Relaxed crystal structures

NdGaO3 (R-3c), relaxed in r2SCAN:
{"group": "R-3c", "cell": {"a": 5.502, "c": 13.124}, "sites": [["Nd", "6a", 0, 0, 0.25], ["Ga", "6b", 0, 0, 0], ["O", "18e", 0.5712, 0, 0.25]]}

SmGaO3 (R-3c), relaxed in r2SCAN:
{"group": "R-3c", "cell": {"a": 5.473, "c": 13.005}, "sites": [["Sm", "6a", 0, 0, 0.25], ["Ga", "6b", 0, 0, 0], ["O", "18e", 0.5793, 0, 0.25]]}

TlGaO3 (Pnma), relaxed in r2SCAN:
{"group": "Pnma", "cell": {"a": 5.416, "b": 7.741, "c": 5.287}, "sites": [["Tl", "4c", 0.0475, 0.25, 0.4833], ["Ga", "4a", 0, 0, 0], ["O", "4c", 0.4516, 0.25, 0.6101], ["O", "8d", 0.2034, 0.5595, 0.6999]]}

TlGa3O6 (Pna21), relaxed in r2SCAN:
{"group": "Pna2_1", "cell": {"a": 5.21, "b": 8.888, "c": 9.779}, "sites": [["Tl", "4a", 0.6657, 0.059, 0.7897], ["Ga", "4a", 0.2056, 0.1454, 0.5714], ["Ga", "4a", 0.1371, 0.1524, 0.0171], ["Ga", "4a", 0.8163, 0.1642, 0.3104], ["O", "4a", 0.9858, 0.3235, 0.4214], ["O", "4a", 0.5136, 0.4833, 0.4406], ["O", "4a", 0.6847, 1.0113, 0.1916], ["O", "4a", 0.1417, 0.1662, 0.2046], ["O", "4a", 0.895, 0.2006, 0.6612], ["O", "4a", 0.4566, 0.1863, 0.9497]]}

Tl3Ga5O12 (P21), relaxed in r2SCAN:
{"group": "P2_1", "cell": {"a": 9.152, "b": 10.259, "c": 5.381, "beta": 87.92}, "sites": [["Tl", "2a", 0.0601, 0.7897, 0.6557], ["Tl", "2a", 0.4828, 0.8256, 0.1508], ["Tl", "2a", 0.1644, 0.5608, 0.1739], ["Ga", "2a", 0.3847, 0.6251, 0.6379], ["Ga", "2a", 0.1572, -0.0025, 0.1436], ["Ga", "2a", 0.3432, 0.018, 0.6365], ["Ga", "2a", 0.1483, 0.2956, 0.8134], ["Ga", "2a", 0.2931, 0.2782, 0.3104], ["O", "2a", 0.2937, 0.391, 1.0071], ["O", "2a", 0.1588, 0.3908, 0.4834], ["O", "2a", 0.4872, 0.4724, 0.5469], ["O", "2a", -0.0017, 0.4122, -0.0064], ["O", "2a", 0.0032, 0.1863, 0.6775], ["O", "2a", 0.4781, 0.2212, 0.2026], ["O", "2a", 0.1482, 0.1781, 0.1345], ["O", "2a", 0.3175, 0.1977, 0.6403], ["O", "2a", 0.2089, 0.6479, 0.803], ["O", "2a", 0.3431, 0.6817, 0.3247], ["O", "2a", 0.1939, 0.9448, 0.4607], ["O", "2a", 0.3214, 0.9523, 0.9506]]}

Tl3Ga5O12 (Ia-3d), relaxed in r2SCAN:
{"group": "Ia-3d", "cell": {"a": 12.336}, "sites": [["Tl", "24c", 0.125, 0, 0.25], ["Ga", "16a", 0, 0, 0], ["Ga", "24d", 0.375, 0, 0.25], ["O", "96h", -0.0268, 0.0509, 0.1502]]}

Tl2Ga4O9 (P3c1), relaxed in r2SCAN:
{"group": "P3c1", "cell": {"a": 5.239, "c": 13.714}, "sites": [["Tl", "2c", "2/3", "1/3", 0.605], ["Tl", "2b", "1/3", "2/3", 0.9337], ["Ga", "2a", 0, 0, 0.2903], ["Ga", "2a", 0, 0, 0.0013], ["Ga", "2c", "2/3", "1/3", 0.3247], ["Ga", "2b", "1/3", "2/3", 0.669], ["O", "6d", 0.0709, 0.3519, 0.0675], ["O", "6d", 0.7443, 0.6888, 0.3964], ["O", "6d", 0.3545, 0.0085, 0.7375]]}

Tl5Ga11O24 (I4122), no spin, relaxed in r2SCAN:
{"group": "I4_122", "cell": {"a": 12.348, "c": 12.098}, "sites": [["Ga", "4a", 0, 0, 0], ["Tl", "4b", 0, 0, 0.5], ["Tl", "8f", 0.8783, 0.25, 0.125], ["Tl", "8f", 0.3771, 0.25, 0.125], ["Ga", "8c", 0, 0, 0.2424], ["Ga", "8f", 0.6267, 0.25, 0.125], ["Ga", "8f", 0.1283, 0.25, 0.125], ["Ga", "16g", -0.0014, 0.7514, 0.8792], ["O", "16g", -0.0303, -0.1963, 0.0272], ["O", "16g", 0.1494, -0.2773, -0.0711], ["O", "16g", 0.0462, -0.0937, -0.1336], ["O", "16g", 0.0285, -0.2985, -0.2725], ["O", "16g", -0.1498, -0.2258, -0.1767], ["O", "16g", -0.0506, -0.4015, -0.0943]]}

InGaO3 (P63/mmc), relaxed in LDA:
{"group": "P6_3/mmc", "cell": {"a": 3.292, "c": 11.932}, "sites": [["In", "2a", 0, 0, 0], ["Ga", "2c", "1/3", "2/3", 0.25], ["O", "2b", 0, 0, 0.25], ["O", "4f", "1/3", "2/3", 0.0874]]}

InGaO3 (Pnma), relaxed in LDA:
{"group": "Pnma", "cell": {"a": 5.298, "b": 7.579, "c": 5.099}, "sites": [["In", "4c", 0.0598, 0.25, 0.4774], ["Ga", "4a", 0, 0, 0], ["O", "4c", 0.4416, 0.25, 0.6268], ["O", "8d", 0.1983, 0.568, 0.6948]]}
